Relaxed crystal structures

NiIrO4 (P-421m), relaxed in r2SCAN+U:
{"group": "P-42_1m", "cell": {"a": 4.45, "c": 6.129}, "sites": [["Ir", "2c", 0, 0.5, 0.1313], ["Ni", "2c", 0, 0.5, 0.6273], ["O", "4e", 0.3026, 0.8026, 0.1182], ["O", "4e", 0.3051, 0.8051, 0.6293]]}

Ni2IrO4 (Immm), relaxed in r2SCAN+U:
{"group": "Immm", "cell": {"a": 8.807, "b": 5.978, "c": 5.704}, "sites": [["Ir", "4i", 0, 0, 0.2243], ["Ni", "8n", 0.2563, 0.2551, 0], ["O", "4g", 0, 0.2564, 0], ["O", "4h", 0, 0.212, 0.5], ["O", "8m", 0.232, 0, 0.242]]}

La3Ni2IrO9 (C2/c), relaxed in r2SCAN+U:
{"group": "C2/c", "cell": {"a": 9.776, "b": 5.648, "c": 13.387, "beta": 90.86}, "sites": [["Ir", "4a", 0, 0, 0], ["Ni", "8f", 0.665, 0.0064, 0.1658], ["La", "4e", 0, 0.0135, 0.25], ["La", "8f", 0.3311, 0.0108, 0.1], ["O", "8f", 0.1103, 0.8098, 0.0884], ["O", "8f", 0.0358, 0.2841, 0.084], ["O", "8f", 0.8306, 0.9311, 0.0757], ["O", "4e", 0, 0.5818, 0.25], ["O", "8f", 0.7141, 0.7182, 0.2486]]}

NiO (P63/mmc), relaxed in HSE06:
{"group": "P6_3/mmc", "cell": {"a": 2.937, "c": 14.671}, "sites": [["Ni", "2a", 0, 0, 0], ["Ni", "4f", "2/3", "1/3", 0.1647], ["O", "4f", "1/3", "2/3", 0.0825], ["O", "2b", 0, 0, 0.25]]}
